Relaxed surfaces of Y3IrO (Cmcm)

Miller indices refer to the conventional cell with roughly a = 3.7 Å, b = 12.2 Å, c = 9.1 Å. A slab's termination, or an adsorbate's site, needn't be the most stable one. Unless it was free, the lattice is the bulk crystal's, which may come from another functional.

A (010) slab with H added as an adsorbate (1 H, 8 Ir, 8 O and 24 Y atoms), relaxed in r2SCAN with the first 28 atoms held:
41
Lattice="7.442 0 0 0 8.9976 0 0 0 27.4407" pbc="T T F"
O 0 4.668 6.85
O 3.721 4.668 6.85
Y 0 6.726 7.293
Y 3.721 6.726 7.293
Y 1.861 3.908 7.738
Y 5.582 3.908 7.738
Y 1.861 0.619 8.309
Y 5.582 0.619 8.309
Ir 1.861 6.833 9.322
Ir 5.582 6.833 9.322
Ir 0 2.142 9.622
Ir 3.721 2.142 9.622
Y 0 5.032 10.67
Y 3.721 5.032 10.67
Y 0 8.405 10.913
Y 3.721 8.405 10.913
Y 1.861 2.201 11.726
Y 5.582 2.201 11.726
O 1.861 4.451 12.382
O 5.582 4.451 12.382
O 1.861 8.95 12.558
O 5.582 8.95 12.558
Y 1.861 6.699 13.215
Y 5.582 6.699 13.215
Y 0 3.907 14.028
Y 3.721 3.907 14.028
Y 0 0.533 14.271
Y 3.721 0.533 14.271
Ir 0 6.628 15.292
Ir 3.721 6.591 15.34
Ir 1.833 2.321 15.602
Ir 5.609 2.321 15.602
Y 1.772 5.055 16.718
Y 5.67 5.055 16.718
Y 1.847 8.377 17.155
Y 5.595 8.377 17.155
Y 3.721 2.18 17.576
Y 0 2.224 17.683
O 3.721 0.126 18.034
O 0 0.121 18.076
H 0 4.47 18.109

A (010) slab with H added as an adsorbate (1 H, 8 Ir, 8 O and 24 Y atoms), relaxed in r2SCAN with the first 28 atoms held:
41
Lattice="7.442 0 0 0 8.9976 0 0 0 27.4407" pbc="T T F"
O 0 4.668 6.85
O 3.721 4.668 6.85
Y 0 6.726 7.293
Y 3.721 6.726 7.293
Y 1.861 3.908 7.738
Y 5.582 3.908 7.738
Y 1.861 0.619 8.309
Y 5.582 0.619 8.309
Ir 1.861 6.833 9.322
Ir 5.582 6.833 9.322
Ir 0 2.142 9.622
Ir 3.721 2.142 9.622
Y 0 5.032 10.67
Y 3.721 5.032 10.67
Y 0 8.405 10.913
Y 3.721 8.405 10.913
Y 1.861 2.201 11.726
Y 5.582 2.201 11.726
O 1.861 4.451 12.382
O 5.582 4.451 12.382
O 1.861 8.95 12.558
O 5.582 8.95 12.558
Y 1.861 6.699 13.215
Y 5.582 6.699 13.215
Y 0 3.907 14.028
Y 3.721 3.907 14.028
Y 0 0.533 14.271
Y 3.721 0.533 14.271
Ir 0.014 6.644 15.335
Ir 3.707 6.644 15.335
Ir 1.861 2.264 15.524
Ir 5.582 2.369 15.63
Y 5.582 5.14 16.617
Y 1.861 5.092 16.691
Y 1.861 8.439 17.161
Y 5.582 8.496 17.227
Y 0.098 2.3 17.683
Y 3.623 2.3 17.683
O 0.023 0.234 18.091
O 3.698 0.234 18.091
H 1.861 3.596 18.554

A (010) slab with CO added as an adsorbate (1 C, 8 Ir, 9 O and 24 Y atoms), relaxed in r2SCAN with the first 28 atoms held:
42
Lattice="7.442 0 0 0 8.9976 0 0 0 27.4407" pbc="T T F"
O 0 4.668 6.85
O 3.721 4.668 6.85
Y 0 6.726 7.293
Y 3.721 6.726 7.293
Y 1.861 3.908 7.738
Y 5.582 3.908 7.738
Y 1.861 0.619 8.309
Y 5.582 0.619 8.309
Ir 1.861 6.833 9.322
Ir 5.582 6.833 9.322
Ir 0 2.142 9.622
Ir 3.721 2.142 9.622
Y 0 5.032 10.67
Y 3.721 5.032 10.67
Y 0 8.405 10.913
Y 3.721 8.405 10.913
Y 1.861 2.201 11.726
Y 5.582 2.201 11.726
O 1.861 4.451 12.382
O 5.582 4.451 12.382
O 1.861 8.95 12.558
O 5.582 8.95 12.558
Y 1.861 6.699 13.215
Y 5.582 6.699 13.215
Y 0 3.907 14.028
Y 3.721 3.907 14.028
Y 0 0.533 14.271
Y 3.721 0.533 14.271
Ir 3.76 6.663 15.28
Ir 7.423 6.741 15.322
Ir 1.839 2.364 15.585
Ir 5.593 2.367 15.61
Y 1.783 5.162 16.631
Y 5.649 5.147 16.715
C 3.604 6.482 17.342
Y 1.852 8.387 17.367
Y 5.55 8.429 17.418
Y 0.005 2.218 17.64
Y 3.691 2.322 17.604
O 0 0.201 18.231
O 3.665 0.336 18.179
O 4.696 6.549 18.177

A (010) slab with CO added as an adsorbate (1 C, 8 Ir, 9 O and 24 Y atoms), relaxed in r2SCAN with the first 28 atoms held:
42
Lattice="7.442 0 0 0 8.9976 0 0 0 27.4407" pbc="T T F"
O 0 4.668 6.85
O 3.721 4.668 6.85
Y 0 6.726 7.293
Y 3.721 6.726 7.293
Y 1.861 3.908 7.738
Y 5.582 3.908 7.738
Y 1.861 0.619 8.309
Y 5.582 0.619 8.309
Ir 1.861 6.833 9.322
Ir 5.582 6.833 9.322
Ir 0 2.142 9.622
Ir 3.721 2.142 9.622
Y 0 5.032 10.67
Y 3.721 5.032 10.67
Y 0 8.405 10.913
Y 3.721 8.405 10.913
Y 1.861 2.201 11.726
Y 5.582 2.201 11.726
O 1.861 4.451 12.382
O 5.582 4.451 12.382
O 1.861 8.95 12.558
O 5.582 8.95 12.558
Y 1.861 6.699 13.215
Y 5.582 6.699 13.215
Y 0 3.907 14.028
Y 3.721 3.907 14.028
Y 0 0.533 14.271
Y 3.721 0.533 14.271
Ir 3.744 6.602 15.245
Ir 7.294 6.583 15.312
Ir 1.917 2.296 15.578
Ir 5.645 2.35 15.617
Y 1.783 5.105 16.674
Y 5.266 4.901 16.854
Y 1.96 8.316 17.095
Y 5.745 8.287 17.165
Y 3.859 1.985 17.775
Y 0.233 2.198 17.797
O 0.144 0.056 18.045
O 3.302 4.188 18.143
O 3.835 8.863 18.064
C 2.117 3.42 18.223

A (010) slab (4 Ir, 4 O and 12 Y atoms), relaxed in RPBE:
20
Lattice="3.7629 0 0 0 9.0966 0 0 0 27.6105" pbc="T T F"
O 0 4.724 8.107
Y 0 6.798 8.564
Y 1.881 3.967 9.019
Y 1.881 0.62 9.586
Ir 1.881 6.901 10.611
Ir 0 2.17 10.906
Y 0 5.087 11.97
Y 0 8.498 12.208
Y 1.881 2.222 13.052
O 1.881 4.492 13.724
O 1.881 9.041 13.887
Y 1.881 6.771 14.559
Y 0 3.95 15.402
Y 0 0.539 15.641
Ir 0 6.718 16.705
Ir 1.881 2.352 16.999
Y 1.881 5.168 18.025
Y 1.881 8.515 18.592
Y 0 2.25 19.046
O 0 0.176 19.504

A (010) slab with H added as an adsorbate (1 H, 8 Ir, 8 O and 24 Y atoms), relaxed in RPBE with the first 28 atoms held:
41
Lattice="7.5258 0 0 0 9.0966 0 0 0 27.6105" pbc="T T F"
O 0 4.724 6.857
O 3.763 4.724 6.857
Y 0 6.798 7.314
Y 3.763 6.798 7.314
Y 1.881 3.967 7.769
Y 5.644 3.967 7.769
Y 1.881 0.62 8.336
Y 5.644 0.62 8.336
Ir 1.881 6.901 9.361
Ir 5.644 6.901 9.361
Ir 0 2.17 9.656
Ir 3.763 2.17 9.656
Y 0 5.087 10.72
Y 3.763 5.087 10.72
Y 0 8.498 10.958
Y 3.763 8.498 10.958
Y 1.881 2.222 11.802
Y 5.644 2.222 11.802
O 1.881 4.492 12.474
O 5.644 4.492 12.474
O 1.881 9.041 12.637
O 5.644 9.041 12.637
Y 1.881 6.771 13.309
Y 5.644 6.771 13.309
Y 0 3.95 14.152
Y 3.763 3.95 14.152
Y 0 0.539 14.391
Y 3.763 0.539 14.391
Ir 0 6.678 15.433
Ir 3.763 6.637 15.477
Ir 1.854 2.328 15.738
Ir 5.672 2.328 15.738
Y 1.791 5.072 16.871
Y 5.735 5.072 16.871
Y 1.866 8.453 17.29
Y 5.659 8.453 17.29
Y 3.763 2.169 17.738
Y 0 2.218 17.833
O 0 0.096 18.232
O 3.763 0.098 18.196
H 0 4.477 18.295

A (010) slab with H added as an adsorbate (1 H, 8 Ir, 8 O and 24 Y atoms), relaxed in RPBE with the first 28 atoms held:
41
Lattice="7.5258 0 0 0 9.0966 0 0 0 27.6105" pbc="T T F"
O 0 4.724 6.857
O 3.763 4.724 6.857
Y 0 6.798 7.314
Y 3.763 6.798 7.314
Y 1.881 3.967 7.769
Y 5.644 3.967 7.769
Y 1.881 0.62 8.336
Y 5.644 0.62 8.336
Ir 1.881 6.901 9.361
Ir 5.644 6.901 9.361
Ir 0 2.17 9.656
Ir 3.763 2.17 9.656
Y 0 5.087 10.72
Y 3.763 5.087 10.72
Y 0 8.498 10.958
Y 3.763 8.498 10.958
Y 1.881 2.222 11.802
Y 5.644 2.222 11.802
O 1.881 4.492 12.474
O 5.644 4.492 12.474
O 1.881 9.041 12.637
O 5.644 9.041 12.637
Y 1.881 6.771 13.309
Y 5.644 6.771 13.309
Y 0 3.95 14.152
Y 3.763 3.95 14.152
Y 0 0.539 14.391
Y 3.763 0.539 14.391
Ir 3.777 6.722 15.47
Ir 7.512 6.722 15.47
Ir 5.644 2.282 15.653
Ir 1.881 2.387 15.76
Y 5.644 5.147 16.831
Y 1.881 5.191 16.761
Y 5.644 8.546 17.302
Y 1.881 8.606 17.366
Y 3.862 2.322 17.832
Y 7.426 2.322 17.832
O 3.784 0.239 18.256
O 7.505 0.239 18.256
H 5.644 3.631 18.71

A (010) slab with OH added as an adsorbate (1 H, 8 Ir, 9 O and 24 Y atoms), relaxed in RPBE with the first 28 atoms held:
42
Lattice="7.5258 0 0 0 9.0966 0 0 0 27.6105" pbc="T T F"
O 0 4.724 6.857
O 3.763 4.724 6.857
Y 0 6.798 7.314
Y 3.763 6.798 7.314
Y 1.881 3.967 7.769
Y 5.644 3.967 7.769
Y 1.881 0.62 8.336
Y 5.644 0.62 8.336
Ir 1.881 6.901 9.361
Ir 5.644 6.901 9.361
Ir 0 2.17 9.656
Ir 3.763 2.17 9.656
Y 0 5.087 10.72
Y 3.763 5.087 10.72
Y 0 8.498 10.958
Y 3.763 8.498 10.958
Y 1.881 2.222 11.802
Y 5.644 2.222 11.802
O 1.881 4.492 12.474
O 5.644 4.492 12.474
O 1.881 9.041 12.637
O 5.644 9.041 12.637
Y 1.881 6.771 13.309
Y 5.644 6.771 13.309
Y 0 3.95 14.152
Y 3.763 3.95 14.152
Y 0 0.539 14.391
Y 3.763 0.539 14.391
Ir 0 6.69 15.423
Ir 3.763 6.645 15.462
Ir 1.84 2.327 15.734
Ir 5.686 2.327 15.734
Y 1.8 5.079 16.879
Y 5.726 5.079 16.879
Y 1.871 8.449 17.276
Y 5.655 8.449 17.276
Y 3.763 2.168 17.709
Y 0 2.192 17.87
O 0 0.069 18.241
O 3.763 0.097 18.183
O 0 4.468 18.442
H 0 4.888 19.319

A (010) slab with OH added as an adsorbate (1 H, 8 Ir, 9 O and 24 Y atoms), relaxed in RPBE with the first 28 atoms held:
42
Lattice="7.5258 0 0 0 9.0966 0 0 0 27.6105" pbc="T T F"
O 0 4.724 6.857
O 3.763 4.724 6.857
Y 0 6.798 7.314
Y 3.763 6.798 7.314
Y 1.881 3.967 7.769
Y 5.644 3.967 7.769
Y 1.881 0.62 8.336
Y 5.644 0.62 8.336
Ir 1.881 6.901 9.361
Ir 5.644 6.901 9.361
Ir 0 2.17 9.656
Ir 3.763 2.17 9.656
Y 0 5.087 10.72
Y 3.763 5.087 10.72
Y 0 8.498 10.958
Y 3.763 8.498 10.958
Y 1.881 2.222 11.802
Y 5.644 2.222 11.802
O 1.881 4.492 12.474
O 5.644 4.492 12.474
O 1.881 9.041 12.637
O 5.644 9.041 12.637
Y 1.881 6.771 13.309
Y 5.644 6.771 13.309
Y 0 3.95 14.152
Y 3.763 3.95 14.152
Y 0 0.539 14.391
Y 3.763 0.539 14.391
Ir 0.015 6.71 15.47
Ir 3.748 6.71 15.47
Ir 1.881 2.273 15.651
Ir 5.644 2.384 15.759
Y 1.882 5.127 16.834
Y 5.644 5.169 16.758
Y 1.881 8.513 17.282
Y 5.644 8.562 17.35
Y 0.089 2.283 17.85
Y 3.674 2.283 17.85
O 0.019 0.202 18.253
O 3.743 0.202 18.253
O 1.882 3.625 18.817
H 1.882 4.025 19.704

A (010) slab with CO added as an adsorbate (1 C, 8 Ir, 9 O and 24 Y atoms), relaxed in r2SCAN with the first 22 atoms held:
42
Lattice="7.442 0 0 0 8.9976 0 0 0 27.4407" pbc="T T F"
O 0 4.668 6.85
O 3.721 4.668 6.85
Y 0 6.726 7.293
Y 3.721 6.726 7.293
Y 1.861 3.908 7.738
Y 5.582 3.908 7.738
Y 1.861 0.619 8.309
Y 5.582 0.619 8.309
Ir 1.861 6.833 9.322
Ir 5.582 6.833 9.322
Ir 0 2.142 9.622
Ir 3.721 2.142 9.622
Y 0 5.032 10.67
Y 3.721 5.032 10.67
Y 0 8.405 10.913
Y 3.721 8.405 10.913
Y 1.861 2.201 11.726
Y 5.582 2.201 11.726
O 1.861 4.451 12.382
O 5.582 4.451 12.382
O 1.861 8.95 12.558
O 5.582 8.95 12.558
Y 1.866 6.703 13.218
Y 5.573 6.698 13.161
Y 3.725 3.915 14.047
Y 7.421 3.91 14.014
Y 3.713 0.505 14.307
Y 7.411 0.483 14.298
Ir 3.78 6.657 15.278
Ir 7.389 6.728 15.311
Ir 1.82 2.355 15.577
Ir 5.588 2.356 15.613
Y 1.773 5.162 16.613
Y 5.645 5.134 16.733
C 3.596 6.465 17.343
Y 1.842 8.365 17.385
Y 5.533 8.413 17.45
Y 7.441 2.203 17.635
Y 3.673 2.313 17.59
O 7.433 0.187 18.242
O 3.646 0.329 18.186
O 4.68 6.528 18.192

A (010) slab with CO added as an adsorbate (1 C, 8 Ir, 9 O and 24 Y atoms), relaxed in r2SCAN with the first 22 atoms held:
42
Lattice="7.442 0 0 0 8.9976 0 0 0 27.4407" pbc="T T F"
O 0 4.668 6.85
O 3.721 4.668 6.85
Y 0 6.726 7.293
Y 3.721 6.726 7.293
Y 1.861 3.908 7.738
Y 5.582 3.908 7.738
Y 1.861 0.619 8.309
Y 5.582 0.619 8.309
Ir 1.861 6.833 9.322
Ir 5.582 6.833 9.322
Ir 0 2.142 9.622
Ir 3.721 2.142 9.622
Y 0 5.032 10.67
Y 3.721 5.032 10.67
Y 0 8.405 10.913
Y 3.721 8.405 10.913
Y 1.861 2.201 11.726
Y 5.582 2.201 11.726
O 1.861 4.451 12.382
O 5.582 4.451 12.382
O 1.861 8.95 12.558
O 5.582 8.95 12.558
Y 5.584 6.677 13.158
Y 1.838 6.688 13.288
Y 3.715 3.877 14.023
Y 7.405 3.895 14.114
Y 3.782 0.528 14.224
Y 0.057 0.552 14.239
Ir 3.787 6.582 15.238
Ir 7.247 6.545 15.318
Ir 1.956 2.285 15.592
Ir 5.626 2.317 15.63
Y 1.792 5.11 16.681
Y 5.247 4.875 16.886
Y 1.983 8.313 17.053
Y 5.761 8.285 17.146
Y 3.87 1.956 17.813
Y 0.242 2.188 17.782
O 0.171 0.044 18.015
O 3.313 4.171 18.145
O 3.847 8.829 18.059
C 2.125 3.405 18.206

A (010) slab with N added as an adsorbate (8 Ir, 1 N, 8 O and 24 Y atoms), relaxed in RPBE with the first 28 atoms held:
41
Lattice="7.5258 0 0 0 9.0966 0 0 0 27.6105" pbc="T T F"
O 0 4.724 6.857
O 3.763 4.724 6.857
Y 0 6.798 7.314
Y 3.763 6.798 7.314
Y 1.881 3.967 7.769
Y 5.644 3.967 7.769
Y 1.881 0.62 8.336
Y 5.644 0.62 8.336
Ir 1.881 6.901 9.361
Ir 5.644 6.901 9.361
Ir 0 2.17 9.656
Ir 3.763 2.17 9.656
Y 0 5.087 10.72
Y 3.763 5.087 10.72
Y 0 8.498 10.958
Y 3.763 8.498 10.958
Y 1.881 2.222 11.802
Y 5.644 2.222 11.802
O 1.881 4.492 12.474
O 5.644 4.492 12.474
O 1.881 9.041 12.637
O 5.644 9.041 12.637
Y 1.881 6.771 13.309
Y 5.644 6.771 13.309
Y 0 3.95 14.152
Y 3.763 3.95 14.152
Y 0 0.539 14.391
Y 3.763 0.539 14.391
Ir 3.766 6.713 15.43
Ir 7.522 6.712 15.43
Ir 1.882 2.213 15.594
Ir 5.644 2.443 15.748
Y 5.644 5.163 16.77
Y 1.882 5.109 16.909
Y 1.881 8.509 17.308
Y 5.644 8.543 17.349
Y 0.097 2.269 17.936
Y 3.666 2.269 17.937
O 0.013 0.118 18.256
O 3.75 0.118 18.256
N 1.881 3.462 18.33

A (010) slab with N added as an adsorbate (8 Ir, 1 N, 8 O and 24 Y atoms), relaxed in RPBE with the first 28 atoms held:
41
Lattice="7.5258 0 0 0 9.0966 0 0 0 27.6105" pbc="T T F"
O 0 4.724 6.857
O 3.763 4.724 6.857
Y 0 6.798 7.314
Y 3.763 6.798 7.314
Y 1.881 3.967 7.769
Y 5.644 3.967 7.769
Y 1.881 0.62 8.336
Y 5.644 0.62 8.336
Ir 1.881 6.901 9.361
Ir 5.644 6.901 9.361
Ir 0 2.17 9.656
Ir 3.763 2.17 9.656
Y 0 5.087 10.72
Y 3.763 5.087 10.72
Y 0 8.498 10.958
Y 3.763 8.498 10.958
Y 1.881 2.222 11.802
Y 5.644 2.222 11.802
O 1.881 4.492 12.474
O 5.644 4.492 12.474
O 1.881 9.041 12.637
O 5.644 9.041 12.637
Y 1.881 6.771 13.309
Y 5.644 6.771 13.309
Y 0 3.95 14.152
Y 3.763 3.95 14.152
Y 0 0.539 14.391
Y 3.763 0.539 14.391
Ir 0 6.787 15.35
Ir 3.763 6.727 15.424
Ir 1.899 2.28 15.681
Ir 5.626 2.28 15.681
Y 1.717 5.088 16.97
Y 5.808 5.088 16.97
Y 1.86 8.51 17.285
Y 5.666 8.51 17.285
Y 3.763 2.195 17.741
Y 0 2.293 17.838
N 0 4.468 18.101
O 0 0.062 18.226
O 3.763 0.133 18.211

A (010) slab with N added as an adsorbate (8 Ir, 1 N, 8 O and 24 Y atoms), relaxed in RPBE with the first 28 atoms held:
41
Lattice="7.5258 0 0 0 9.0966 0 0 0 27.6105" pbc="T T F"
O 0 4.724 6.857
O 3.763 4.724 6.857
Y 0 6.798 7.314
Y 3.763 6.798 7.314
Y 1.881 3.967 7.769
Y 5.644 3.967 7.769
Y 1.881 0.62 8.336
Y 5.644 0.62 8.336
Ir 1.881 6.901 9.361
Ir 5.644 6.901 9.361
Ir 0 2.17 9.656
Ir 3.763 2.17 9.656
Y 0 5.087 10.72
Y 3.763 5.087 10.72
Y 0 8.498 10.958
Y 3.763 8.498 10.958
Y 1.881 2.222 11.802
Y 5.644 2.222 11.802
O 1.881 4.492 12.474
O 5.644 4.492 12.474
O 1.881 9.041 12.637
O 5.644 9.041 12.637
Y 1.881 6.771 13.309
Y 5.644 6.771 13.309
Y 0 3.95 14.152
Y 3.763 3.95 14.152
Y 0 0.539 14.391
Y 3.763 0.539 14.391
Ir 0 6.741 15.279
Ir 3.763 6.666 15.488
Ir 1.843 2.351 15.739
Ir 5.682 2.351 15.739
Y 1.804 5.122 16.88
Y 5.721 5.122 16.88
N 0 6.449 17.433
Y 1.797 8.318 17.476
Y 5.729 8.318 17.476
Y 3.763 2.09 17.743
Y 0 2.177 17.84
O 3.763 0.027 18.249
O 0 0.171 18.395

A (132) slab (10 Ir, 10 O and 30 Y atoms), relaxed in r2SCAN:
50
Lattice="8.2463 0 0 -3.2092 10.5342 0 0 0 26.1124" pbc="T T F"
Y 0.747 1.773 7.709
Ir 3.451 1.975 7.915
Y 4.574 8.53 7.942
Y 5.773 3.326 8.434
Y 0.274 9.728 8.431
O -0.2 3.72 8.474
Y 2.575 4.587 8.494
O 2.525 9.082 8.729
Y -0.601 6.046 9.118
Ir 4.874 6.109 9.225
Ir 0.956 0.036 9.761
Y 6.379 0.264 10.023
Y 2.349 7.377 10.251
Y 3.232 1.84 10.591
O 5.832 2.507 10.586
Y -0.016 3.124 10.828
O -0.065 7.536 10.851
Y -2.462 8.093 11.14
Ir 2.34 4.646 11.369
Y 5.213 4.606 11.519
Y 0.528 9.367 12.288
Ir 3.374 9.35 12.428
Y -0.061 5.92 12.576
Y 0.726 0.397 12.869
O 3.209 0.994 13.056
O 5.728 6.261 13.056
Y 5.692 1.591 13.243
Y 3.27 6.602 13.536
Ir -0.165 3.172 13.684
Y 2.682 3.154 13.825
Y -2.004 7.915 14.593
Ir 0.869 7.875 14.743
Y 5.671 4.429 14.972
O 3.274 4.986 15.261
Y 3.226 9.397 15.285
Y 3.186 0.147 15.522
O -2.623 10.014 15.527
Y 0.86 5.145 15.861
Y 0.039 1.724 16.09
Ir 5.463 1.951 16.351
Ir -1.665 6.412 16.888
Y 3.81 6.476 16.994
O 0.684 3.439 17.384
Y 0.634 7.935 17.619
O 3.41 8.801 17.638
Y 2.935 2.793 17.681
Y -2.564 9.195 17.679
Ir 2.968 0.013 18.198
Y 6.882 3.992 18.171
Y 5.672 0.214 18.404

A (001) slab (8 Ir, 8 O and 24 Y atoms), relaxed in r2SCAN:
40
Lattice="3.721 0 0 0 12.1407 0 0 0 33.2953" pbc="T T F"
O 0 11.297 7.907
Y 1.861 10.174 8.123
Y 0 3.835 8.299
Y 0 0.535 9.639
Y 1.861 6.772 9.898
Ir 1.861 2.847 9.99
Ir 0 8.76 10.211
Y 1.861 10.354 11.567
Y 0 4.365 11.653
O 0 12.038 12.044
O 1.861 5.978 12.202
Y 1.861 1.512 12.528
Y 0 7.624 12.783
Ir 0 3.09 14.285
Y 0 11.33 14.345
Y 1.861 5.224 14.481
Ir 1.861 9.173 14.462
Y 1.861 1.677 15.924
Y 0 7.701 16.116
O 0 0.046 16.571
O 1.861 6.024 16.724
Y 1.861 10.51 17.179
Y 0 4.393 17.372
Y 0 0.846 18.814
Ir 0 9.038 18.833
Ir 1.861 2.98 19.01
Y 1.861 6.881 18.95
Y 1.861 10.587 20.512
Y 0 4.558 20.767
O 0 0.093 21.094
O 1.861 6.173 21.252
Y 1.861 1.706 21.642
Y 0 7.857 21.728
Ir 1.861 9.451 23.085
Ir 0 3.223 23.305
Y 0 11.439 23.397
Y 1.861 5.536 23.657
Y 1.861 2.235 24.997
Y 0 8.037 25.172
O 1.861 6.914 25.388

A (130) slab (8 Ir, 8 O and 24 Y atoms), relaxed in r2SCAN:
40
Lattice="8.2463 0 0 0 8.9976 0 0 0 24.7504" pbc="T T F"
Y 5.167 6.748 7.807
Y 8.203 5.051 7.986
Ir 2.334 6.748 7.995
Y 8.203 8.445 7.986
O 5.548 4.501 8.417
O 5.548 8.995 8.417
Y 3.211 0.461 8.594
Y 3.211 4.038 8.594
Y 6.262 2.249 8.745
Ir 0.927 2.249 8.875
Ir 8.071 6.748 10.267
Y 2.728 6.748 10.615
Y 5.718 5.084 10.759
Y 5.718 8.413 10.759
O 3.256 0.043 10.915
O 3.256 4.456 10.915
Y 0.753 0.583 11.147
Y 0.753 3.916 11.147
Y 3.813 2.249 11.548
Ir 6.649 2.249 11.549
Y 0.087 6.748 13.203
Ir 5.497 6.748 13.201
Y 3.147 5.082 13.603
Y 3.147 8.415 13.603
O 0.644 4.542 13.835
O 0.644 8.954 13.835
Y 6.428 0.585 13.992
Y 6.428 3.914 13.992
Y 1.172 2.249 14.135
Ir 4.075 2.249 14.483
Ir 2.973 6.748 15.875
Y 5.885 6.748 16.005
Y 0.689 4.959 16.156
Y 0.689 8.537 16.156
O 6.598 0.002 16.333
O 6.598 4.497 16.333
Y 3.944 0.552 16.764
Ir 1.566 2.249 16.756
Y 3.944 3.946 16.764
Y 6.979 2.249 16.944

A (011) slab (6 Ir, 6 O and 18 Y atoms), relaxed in r2SCAN with the first 12 atoms held:
30
Lattice="3.721 0 0 0 15.1114 0 0 0 26.0396" pbc="T T F"
Y 0 5.121 11.161
Y 1.861 8.062 11.264
Y 0 10.966 11.969
Y 1.861 13.907 12.073
Y 1.861 2.718 12.904
Ir 0 0.538 13.364
O 0 4.397 13.424
O 1.861 11.952 13.424
Ir 0 8.255 13.484
Y 1.861 6.075 13.944
Y 1.861 9.998 14.775
Y 0 12.939 14.879
Y 0 3.316 7.713
Y 0 9.399 8.418
Y 1.861 6.304 8.521
Y 0 12.926 9.262
O 0 7.122 9.51
Ir 1.861 3.59 9.64
Ir 1.861 10.77 9.862
O 1.861 14.716 9.961
Y 0 1.103 10.246
Y 1.861 0.766 15.657
Y 0 3.634 15.799
Ir 1.861 5.551 16.612
Y 0 7.599 16.583
O 0 1.457 16.877
O 1.861 9.395 17.027
Ir 1.861 13.218 16.956
Y 0 10.987 17.573
Y 0 14.796 18.238

A (133) slab (12 Ir, 12 O and 36 Y atoms), relaxed in r2SCAN with the first 25 atoms held:
60
Lattice="8.2463 0 0 -0.6907 12.1854 0 0 0 27.6811" pbc="T T F"
Y 3.082 9.802 11.695
O 0 6.644 11.818
Ir 5.938 9.736 11.768
Y 5.164 3.485 11.941
Ir 2.308 3.551 11.868
Y 5.766 6.907 12.392
Y 0.038 11.217 12.619
O 2.519 11.813 12.829
Y 5.69 0.223 13.039
Y -0.038 4.534 13.266
Y 0.564 7.955 13.718
O 5.728 4.797 13.841
Ir 3.419 7.889 13.79
Ir 8.036 1.704 13.891
Y 2.645 1.638 13.963
Y 3.248 5.06 14.415
Y 5.766 9.37 14.642
O 0 9.966 14.852
Y 2.48 10.562 15.062
Y 5.69 2.687 15.289
Y 6.292 6.108 15.74
Ir 0.901 6.042 15.813
O 3.209 2.95 15.863
Ir 4.827 12.043 15.914
Y -0.564 11.976 15.986
Y 0.67 1.388 7.797
Ir 3.369 1.527 7.958
Y 2.403 10.891 8.057
O 4.325 9.986 8.309
Y 5.724 2.68 8.729
O 7.977 3.133 8.858
Y 2.595 4.027 8.999
Y 4.482 7.992 9.133
Y 5.588 11.394 9.486
Ir 0.207 11.68 9.808
Y 7.645 5.257 9.885
Ir 4.913 5.309 9.984
O 2.473 8.322 10.135
Y 0.066 8.803 10.274
Y 3.194 0.931 10.602
O 5.756 1.562 10.705
Y -0.096 2.028 11.043
Y 2.387 6.372 11.293
Y 0.848 3.228 16.377
Y 3.279 7.536 16.629
O 5.694 8.106 16.988
Y -0.018 8.677 17.071
Y 3.149 0.789 17.422
O 0.717 1.278 17.563
Ir 6.572 4.25 17.694
Y 3.827 4.341 17.799
Ir 2.262 10.097 17.881
Y 5.058 10.298 18.052
Y 6.998 1.711 18.517
Y 0.639 5.586 18.676
O 3.485 6.449 18.838
Y 5.744 6.93 18.962
Y 0.22 10.834 19.603
Ir -0.122 8.078 19.725
Y 2.575 8.178 19.915

A (110) slab (6 Ir, 6 O and 18 Y atoms), relaxed in r2SCAN:
30
Lattice="6.349 0 0 0 8.9976 0 0 0 25.0009" pbc="T T F"
Y 0.955 4.83 7.92
Y 0.955 8.667 7.92
Y 4.507 6.748 8.67
Ir 1.737 2.249 8.819
Y 5.339 2.249 8.795
O 5.267 4.572 9.032
O 5.267 8.925 9.032
Ir 1.948 6.748 9.746
Y 3.154 0.484 10.37
Y 3.154 4.014 10.37
Y 6.314 5.044 11.175
Y 6.314 8.452 11.175
Ir 1.075 2.249 11.492
Y 3.434 6.748 12.24
O 4.168 0 12.5
O 4.168 4.499 12.5
Y 4.902 2.249 12.761
Ir 0.913 6.748 13.509
Y 2.022 0.546 13.826
Y 2.022 3.953 13.826
Y 5.183 4.983 14.631
Y 5.183 8.513 14.631
Ir 0.039 2.249 15.255
O 3.069 0.073 15.969
O 3.069 4.426 15.969
Ir 0.25 6.748 16.182
Y 2.997 6.748 16.206
Y 3.829 2.249 16.331
Y 1.033 0.331 17.081
Y 1.033 4.168 17.081

A (133) slab (12 Ir, 12 O and 36 Y atoms), relaxed in r2SCAN with the first 22 atoms held:
60
Lattice="8.2463 0 0 -0.6907 12.1854 0 0 0 27.2255" pbc="T T F"
Y 0.038 11.217 11.485
O 2.519 11.813 11.695
Y 5.69 0.223 11.905
Y -0.038 4.534 12.132
Y 0.564 7.955 12.584
O 5.728 4.797 12.706
Ir 3.419 7.889 12.656
Y 2.645 1.638 12.829
Ir 8.036 1.704 12.757
Y 3.248 5.06 13.281
Y 5.766 9.37 13.508
O 0 9.966 13.718
Y 2.48 10.562 13.928
Y 5.69 2.687 14.155
Y 6.292 6.108 14.606
O 3.209 2.95 14.729
Ir 0.901 6.042 14.679
Ir 4.827 12.043 14.779
Y -0.564 11.976 14.852
Y 0.729 3.212 15.303
Y 3.248 7.523 15.53
O 5.728 8.119 15.74
Y 2.429 3.967 7.934
O 0.326 3.697 7.975
Y 4.517 8.045 8.163
Y 5.846 11.639 8.632
Y 7.53 5.413 8.72
Ir 0.314 11.804 8.819
Y 0.227 9.028 8.901
Ir 4.736 5.553 9.027
O 2.46 8.383 9.024
Y 3.291 0.816 9.618
Y 0.105 2.194 9.674
O 5.534 1.122 9.752
Y 2.332 6.422 10.197
Ir 5.938 9.652 10.442
Y 3.107 9.781 10.625
Ir 2.455 3.418 10.679
Y 5.226 3.409 10.741
O -0.024 6.454 10.783
Y 5.758 6.865 11.243
Y 0.008 8.726 15.97
Y 3.196 0.844 16.149
O 0.728 1.293 16.682
Y 3.695 4.348 16.701
Y 5.145 10.15 16.801
Ir 6.496 4.33 16.87
Ir 2.32 10.278 17.04
Y 6.602 1.325 17.289
Y 0.585 5.66 17.556
O 3.388 6.622 17.65
Y 5.649 6.939 17.832
Ir 4.129 2.166 18.405
O 5.787 11.531 18.432
Y 1.421 2.204 18.641
Ir -0.289 8.093 18.638
Y -0.234 10.855 18.566
Y 2.409 8.256 18.837
Y 3.715 11.828 19.283
Y 6.077 3.733 19.515
